Relaxed structures from a DFT study of a free-standing 0.75 nm thick (100) film of RuAl (Pm-3m); 5 atomic layers, both faces Al-terminated

They can include metastable forms, forms that only their symmetry keeps from distorting, and reference structures, such as a clean host or a free molecule. Many lattices were held, and may come from another functional.

A film (3 Al and 2 Ru atoms), relaxed in PBEsol:
5
Lattice="2.983 0 0 0 2.983 0 0 0 21" pbc="T T F"
Al 1.492 1.492 7.715
Ru 0 0 8.958
Al 1.492 1.492 10.5
Ru 0 0 12.042
Al 1.492 1.492 13.285

A film (3 Al and 2 Ru atoms), relaxed in r2SCAN:
5
Lattice="2.983 0 0 0 2.983 0 0 0 21" pbc="T T F"
Al 1.492 1.492 7.72
Ru 0 0 8.951
Al 1.492 1.492 10.5
Ru 0 0 12.049
Al 1.492 1.492 13.28
